Hexagonal Ti2OS2 from first principles

This crystal was derived from Ti2OSe2 (P-6m2; itself a randomly generated crystal) by replacing Se by S.

PBEsol: plane-wave DFT (GPAW), gave the structure
SevenNet-l3i5: machine-learned potential, relaxed for itself

Computing times, on virtual CPUs of a shared server
Method | k-points | One run
PBEsol (GPAW) | 13×13×5 | 1.9 min on 2 CPUs
r2SCAN (VASP) | 13×13×5 | not given
SevenNet-l3i5 | n/a | under 1 s on 1 CPU
One run is the wall time to compute the 5-atom cell from scratch, at fixed geometry with those k-points, plus any analysis of its bands, orbitals and charges, which differs between methods.

The density of states is a broadened average over interpolated bands, and can be 20% or more from the value at the Fermi level itself. The formation energy's elemental references include the S8 molecule. A review of the runs doubts the density of states, as the average over energy may be far from the value at the Fermi level itself, and can even change the other way.

The crystal is hexagonal (P-6m2). Its primitive cell in fractional coordinates:
a, b, c = 3.341, 3.341, 7.829 Å; α, β, γ = 90°, 90°, 120°
O 0 0 0.5
Ti 0.3333 0.6667 0
Ti 0.6667 0.3333 0.5
S 0.6667 0.3333 0.1877
S 0.6667 0.3333 0.8123

At 0 K, SevenNet-l3i5 finds no imaginary vibration in a supercell of 80 atoms.

Method | Formation energy (eV/atom) | Volume per atom (Å³) | Bulk modulus (GPa) | Density of states at E_F (states/eV per atom)
PBEsol | −1.913 | 15.13 | n/a | 0.93
SevenNet-l3i5 | −1.861 | 15.71 | 107 | n/a

It has no band gap in PBEsol, and the states at the Fermi level are mainly Ti d.